Relaxed structures from a DFT study of RuO3 adsorbed on Ru(0001) precovered with 3.9 C per nm²

They can include metastable forms and reference structures, such as a clean host or a free molecule. Learned potentials proposed many of the starting structures, and made any amorphous part.

A slab (C4O3Ru65), relaxed in rev-vdW-DF2 with the first 32 atoms held:
72
Lattice="10.8425 0 0 -5.4212 9.3898 0 0 0 22.5" pbc="T T F"
Ru 0 1.565 6
Ru 2.711 1.565 6
Ru 5.421 1.565 6
Ru 8.132 1.565 6
Ru -1.355 3.912 6
Ru 1.355 3.912 6
Ru 4.066 3.912 6
Ru 6.777 3.912 6
Ru -2.711 6.26 6
Ru 0 6.26 6
Ru 2.711 6.26 6
Ru 5.421 6.26 6
Ru -4.066 8.607 6
Ru -1.355 8.607 6
Ru 1.355 8.607 6
Ru 4.066 8.607 6
Ru 1.355 0.783 8.138
Ru 4.066 0.783 8.138
Ru 6.777 0.783 8.138
Ru 9.487 0.783 8.138
Ru 0 3.13 8.138
Ru 2.711 3.13 8.138
Ru 5.421 3.13 8.138
Ru 8.132 3.13 8.138
Ru -1.355 5.477 8.138
Ru 1.355 5.477 8.138
Ru 4.066 5.477 8.138
Ru 6.777 5.477 8.138
Ru -2.711 7.825 8.138
Ru 0 7.825 8.138
Ru 2.711 7.825 8.138
Ru 5.421 7.825 8.138
Ru 2.715 1.581 10.249
Ru 0.003 1.577 10.263
Ru 5.414 1.555 10.297
Ru 8.13 1.56 10.3
Ru -1.359 3.915 10.254
Ru 1.363 3.909 10.265
Ru 4.069 3.916 10.278
Ru 6.778 3.908 10.28
Ru -2.713 6.251 10.267
Ru 0.004 6.258 10.271
Ru 2.719 6.263 10.274
Ru 5.414 6.266 10.26
Ru -4.058 8.605 10.277
Ru -1.34 8.608 10.277
Ru 1.351 8.605 10.264
Ru 4.075 8.586 10.289
Ru 9.506 0.775 12.308
Ru 5.455 3.101 12.338
Ru 1.407 5.441 12.32
Ru 1.266 0.769 12.358
Ru 4.091 0.762 12.415
Ru 6.758 0.856 12.401
Ru 0.056 3.111 12.38
Ru 8.057 3.092 12.397
Ru 2.696 3.196 12.41
Ru 3.994 5.447 12.407
Ru 6.813 5.441 12.383
Ru -1.347 5.517 12.386
Ru -2.643 7.774 12.356
Ru -0.029 7.783 12.391
Ru 2.761 7.793 12.401
Ru 5.428 7.906 12.494
C -1.349 3.888 13.415
C 5.417 6.183 13.438
C 1.376 8.602 13.424
C 2.743 1.658 13.571
O -4.842 9.304 14.059
O -2.626 7.779 14.265
Ru 2.442 0.166 14.8
O 2.845 0.634 16.365

A slab (C4O3Ru65), relaxed in rev-vdW-DF2 with the first 32 atoms held:
72
Lattice="10.8425 0 0 -5.4212 9.3898 0 0 0 22.5" pbc="T T F"
Ru 0 1.565 6
Ru 2.711 1.565 6
Ru 5.421 1.565 6
Ru 8.132 1.565 6
Ru -1.355 3.912 6
Ru 1.355 3.912 6
Ru 4.066 3.912 6
Ru 6.777 3.912 6
Ru -2.711 6.26 6
Ru 0 6.26 6
Ru 2.711 6.26 6
Ru 5.421 6.26 6
Ru -4.066 8.607 6
Ru -1.355 8.607 6
Ru 1.355 8.607 6
Ru 4.066 8.607 6
Ru 1.355 0.783 8.138
Ru 4.066 0.783 8.138
Ru 6.777 0.783 8.138
Ru 9.487 0.783 8.138
Ru 0 3.13 8.138
Ru 2.711 3.13 8.138
Ru 5.421 3.13 8.138
Ru 8.132 3.13 8.138
Ru -1.355 5.477 8.138
Ru 1.355 5.477 8.138
Ru 4.066 5.477 8.138
Ru 6.777 5.477 8.138
Ru -2.711 7.825 8.138
Ru 0 7.825 8.138
Ru 2.711 7.825 8.138
Ru 5.421 7.825 8.138
Ru 0.007 1.582 10.282
Ru 2.711 1.554 10.285
Ru 5.43 1.564 10.259
Ru 8.153 1.569 10.271
Ru -1.362 3.899 10.286
Ru 1.366 3.901 10.287
Ru 4.059 3.915 10.269
Ru 6.783 3.903 10.262
Ru 2.707 6.25 10.266
Ru -2.697 6.262 10.277
Ru -0.001 6.26 10.263
Ru 5.418 6.261 10.271
Ru -4.057 8.615 10.264
Ru -1.359 8.62 10.252
Ru 1.354 8.599 10.262
Ru 4.07 8.601 10.26
Ru -1.322 5.473 12.319
Ru 5.46 7.819 12.323
Ru 1.323 0.717 12.428
Ru 6.741 0.732 12.379
Ru 9.548 0.702 12.376
Ru 4.098 0.824 12.395
Ru 2.786 3.116 12.428
Ru 5.362 3.113 12.375
Ru 1.282 5.473 12.384
Ru 4.114 5.462 12.376
Ru 6.77 5.565 12.376
Ru -2.78 7.783 12.376
Ru 0.046 7.793 12.386
Ru 2.708 7.865 12.385
Ru 8.155 3.146 12.477
Ru -0.042 3.208 12.451
C 8.165 1.421 13.44
C 6.687 3.999 13.447
C 2.708 6.26 13.415
C -1.35 8.58 13.412
O 1.242 0.535 14.447
Ru 1.342 2.343 14.441
O 2.963 3.145 14.447
O -0.158 3.356 14.468

A slab (C4O3Ru65), relaxed in rev-vdW-DF2 with the first 32 atoms held:
72
Lattice="10.8425 0 0 -5.4212 9.3898 0 0 0 22.5" pbc="T T F"
Ru 0 1.565 6
Ru 2.711 1.565 6
Ru 5.421 1.565 6
Ru 8.132 1.565 6
Ru -1.355 3.912 6
Ru 1.355 3.912 6
Ru 4.066 3.912 6
Ru 6.777 3.912 6
Ru -2.711 6.26 6
Ru 0 6.26 6
Ru 2.711 6.26 6
Ru 5.421 6.26 6
Ru -4.066 8.607 6
Ru -1.355 8.607 6
Ru 1.355 8.607 6
Ru 4.066 8.607 6
Ru 1.355 0.783 8.138
Ru 4.066 0.783 8.138
Ru 6.777 0.783 8.138
Ru 9.487 0.783 8.138
Ru 0 3.13 8.138
Ru 2.711 3.13 8.138
Ru 5.421 3.13 8.138
Ru 8.132 3.13 8.138
Ru -1.355 5.477 8.138
Ru 1.355 5.477 8.138
Ru 4.066 5.477 8.138
Ru 6.777 5.477 8.138
Ru -2.711 7.825 8.138
Ru 0 7.825 8.138
Ru 2.711 7.825 8.138
Ru 5.421 7.825 8.138
Ru 5.426 1.581 10.249
Ru -0.001 1.56 10.3
Ru 2.714 1.578 10.264
Ru 8.125 1.555 10.296
Ru -1.354 3.908 10.279
Ru 1.352 3.915 10.254
Ru 4.074 3.909 10.265
Ru 6.78 3.916 10.279
Ru -2.718 6.266 10.26
Ru -0.002 6.251 10.266
Ru 2.715 6.259 10.271
Ru 5.43 6.263 10.274
Ru -4.056 8.586 10.29
Ru -1.348 8.605 10.277
Ru 1.371 8.609 10.277
Ru 4.061 8.605 10.264
Ru 1.374 0.775 12.309
Ru 8.166 3.1 12.338
Ru 4.118 5.442 12.32
Ru 3.978 0.769 12.36
Ru 6.801 0.762 12.416
Ru 9.469 0.856 12.401
Ru -0.074 3.092 12.397
Ru 2.767 3.111 12.381
Ru 5.407 3.198 12.41
Ru -1.318 5.44 12.383
Ru 6.705 5.447 12.408
Ru 1.364 5.516 12.386
Ru 0.069 7.774 12.352
Ru 2.682 7.783 12.391
Ru 5.473 7.792 12.401
Ru -2.703 7.906 12.498
C 1.363 3.887 13.415
C -2.714 6.181 13.439
C 4.087 8.602 13.424
C 5.451 1.66 13.571
O -2.123 9.3 14.063
O 0.094 7.777 14.259
Ru 5.166 0.164 14.797
O 5.579 0.629 16.36

A slab (C4O3Ru65), relaxed in rev-vdW-DF2 with the first 32 atoms held:
72
Lattice="10.8425 0 0 -5.4212 9.3898 0 0 0 22.5" pbc="T T F"
Ru 0 1.565 6
Ru 2.711 1.565 6
Ru 5.421 1.565 6
Ru 8.132 1.565 6
Ru -1.355 3.912 6
Ru 1.355 3.912 6
Ru 4.066 3.912 6
Ru 6.777 3.912 6
Ru -2.711 6.26 6
Ru 0 6.26 6
Ru 2.711 6.26 6
Ru 5.421 6.26 6
Ru -4.066 8.607 6
Ru -1.355 8.607 6
Ru 1.355 8.607 6
Ru 4.066 8.607 6
Ru 1.355 0.783 8.138
Ru 4.066 0.783 8.138
Ru 6.777 0.783 8.138
Ru 9.487 0.783 8.138
Ru 0 3.13 8.138
Ru 2.711 3.13 8.138
Ru 5.421 3.13 8.138
Ru 8.132 3.13 8.138
Ru -1.355 5.477 8.138
Ru 1.355 5.477 8.138
Ru 4.066 5.477 8.138
Ru 6.777 5.477 8.138
Ru -2.711 7.825 8.138
Ru 0 7.825 8.138
Ru 2.711 7.825 8.138
Ru 5.421 7.825 8.138
Ru 0.011 1.569 10.283
Ru 2.708 1.574 10.288
Ru 5.417 1.56 10.268
Ru 8.14 1.564 10.26
Ru -1.34 3.912 10.279
Ru 1.353 3.904 10.286
Ru 4.062 3.914 10.268
Ru 6.775 3.904 10.28
Ru -2.71 6.264 10.283
Ru 0.007 6.251 10.254
Ru 2.718 6.266 10.27
Ru 5.431 6.253 10.257
Ru -4.07 8.608 10.266
Ru -1.353 8.599 10.255
Ru 1.353 8.615 10.287
Ru 4.067 8.6 10.264
Ru 2.709 7.834 12.31
Ru -2.702 7.852 12.308
Ru 1.36 0.692 12.448
Ru 4.018 0.718 12.382
Ru 9.545 0.733 12.377
Ru -0.036 3.158 12.434
Ru 2.753 3.211 12.441
Ru 5.41 3.194 12.375
Ru 8.147 3.21 12.379
Ru 6.833 5.449 12.398
Ru -1.417 5.459 12.38
Ru 1.421 5.48 12.376
Ru 4.012 5.465 12.386
Ru -0.007 7.879 12.387
Ru 5.417 7.889 12.378
Ru 6.783 0.745 12.478
C 5.32 1.589 13.437
C 8.249 1.591 13.444
C 0.009 6.277 13.412
C 5.418 6.278 13.421
Ru 1.39 2.321 14.446
O -0.17 3.223 14.449
O 1.432 0.507 14.474
O 2.905 3.303 14.459

A slab (C4O3Ru65), relaxed in rev-vdW-DF2 with the first 32 atoms held:
72
Lattice="10.8425 0 0 -5.4212 9.3898 0 0 0 22.5" pbc="T T F"
Ru 0 1.565 6
Ru 2.711 1.565 6
Ru 5.421 1.565 6
Ru 8.132 1.565 6
Ru -1.355 3.912 6
Ru 1.355 3.912 6
Ru 4.066 3.912 6
Ru 6.777 3.912 6
Ru -2.711 6.26 6
Ru 0 6.26 6
Ru 2.711 6.26 6
Ru 5.421 6.26 6
Ru -4.066 8.607 6
Ru -1.355 8.607 6
Ru 1.355 8.607 6
Ru 4.066 8.607 6
Ru 1.355 0.783 8.138
Ru 4.066 0.783 8.138
Ru 6.777 0.783 8.138
Ru 9.487 0.783 8.138
Ru 0 3.13 8.138
Ru 2.711 3.13 8.138
Ru 5.421 3.13 8.138
Ru 8.132 3.13 8.138
Ru -1.355 5.477 8.138
Ru 1.355 5.477 8.138
Ru 4.066 5.477 8.138
Ru 6.777 5.477 8.138
Ru -2.711 7.825 8.138
Ru 0 7.825 8.138
Ru 2.711 7.825 8.138
Ru 5.421 7.825 8.138
Ru 4.058 8.614 10.248
Ru 0.017 1.56 10.272
Ru 2.698 1.574 10.259
Ru 5.435 1.582 10.264
Ru 8.134 1.561 10.293
Ru -1.344 3.916 10.26
Ru 1.359 3.904 10.285
Ru 4.079 3.91 10.265
Ru 6.782 3.913 10.268
Ru 2.723 6.246 10.286
Ru -2.686 6.253 10.269
Ru -0.021 6.252 10.295
Ru 5.411 6.253 10.251
Ru -4.064 8.605 10.281
Ru -1.342 8.607 10.253
Ru 1.357 8.607 10.254
Ru 4.016 0.755 12.298
Ru 9.516 0.772 12.3
Ru 1.338 5.469 12.314
Ru 6.75 0.853 12.384
Ru 0.075 3.066 12.412
Ru 2.635 3.095 12.402
Ru 5.477 3.115 12.406
Ru 8.067 3.088 12.387
Ru 6.733 5.495 12.354
Ru 4.068 5.567 12.419
Ru -0.018 7.794 12.39
Ru 2.764 7.787 12.369
Ru -2.661 7.92 12.433
Ru 5.349 7.856 12.397
Ru -1.348 5.521 12.533
Ru 1.358 0.742 12.619
C 4.021 3.914 13.412
C 1.38 8.604 13.415
C -1.322 3.776 13.454
C -2.787 6.336 13.641
O 2.871 0.131 13.78
O -5.053 8.755 14.102
Ru 6.45 6.958 14.561
O 6.065 6.082 15.946

A slab (C4Ru64), relaxed in rev-vdW-DF2 with the first 32 atoms held:
68
Lattice="10.8425 0 0 -5.4212 9.3898 0 0 0 22.5" pbc="T T F"
Ru 0 1.565 6
Ru 2.711 1.565 6
Ru 5.421 1.565 6
Ru 8.132 1.565 6
Ru -1.355 3.912 6
Ru 1.355 3.912 6
Ru 4.066 3.912 6
Ru 6.777 3.912 6
Ru -2.711 6.26 6
Ru 0 6.26 6
Ru 2.711 6.26 6
Ru 5.421 6.26 6
Ru -4.066 8.607 6
Ru -1.355 8.607 6
Ru 1.355 8.607 6
Ru 4.066 8.607 6
Ru 1.355 0.783 8.138
Ru 4.066 0.783 8.138
Ru 6.777 0.783 8.138
Ru 9.487 0.783 8.138
Ru 0 3.13 8.138
Ru 2.711 3.13 8.138
Ru 5.421 3.13 8.138
Ru 8.132 3.13 8.138
Ru -1.355 5.477 8.138
Ru 1.355 5.477 8.138
Ru 4.066 5.477 8.138
Ru 6.777 5.477 8.138
Ru -2.711 7.825 8.138
Ru 0 7.825 8.138
Ru 2.711 7.825 8.138
Ru 5.421 7.825 8.138
Ru -0.004 1.573 10.271
Ru 2.722 1.552 10.276
Ru 5.426 1.565 10.282
Ru 8.142 1.565 10.269
Ru -1.366 3.899 10.292
Ru 1.363 3.912 10.276
Ru 4.056 3.916 10.272
Ru 6.787 3.911 10.258
Ru 5.425 6.248 10.275
Ru -2.708 6.261 10.275
Ru 0.002 6.255 10.284
Ru 2.715 6.256 10.262
Ru -4.053 8.608 10.27
Ru -1.354 8.611 10.251
Ru 1.356 8.599 10.278
Ru 4.067 8.607 10.276
Ru 1.327 0.807 12.326
Ru 2.706 3.073 12.332
Ru 0.038 3.154 12.34
Ru -1.318 5.44 12.332
Ru 5.469 7.84 12.328
Ru 6.746 0.736 12.391
Ru 9.591 0.713 12.398
Ru 4.061 0.855 12.415
Ru 5.331 3.114 12.394
Ru 1.268 5.423 12.399
Ru 4.097 5.453 12.389
Ru 6.77 5.566 12.4
Ru -2.778 7.794 12.392
Ru 0.034 7.797 12.392
Ru 2.707 7.857 12.392
Ru 8.176 3.145 12.5
C 8.183 1.427 13.445
C 6.68 3.991 13.449
C 2.692 6.24 13.421
C -1.366 8.601 13.423
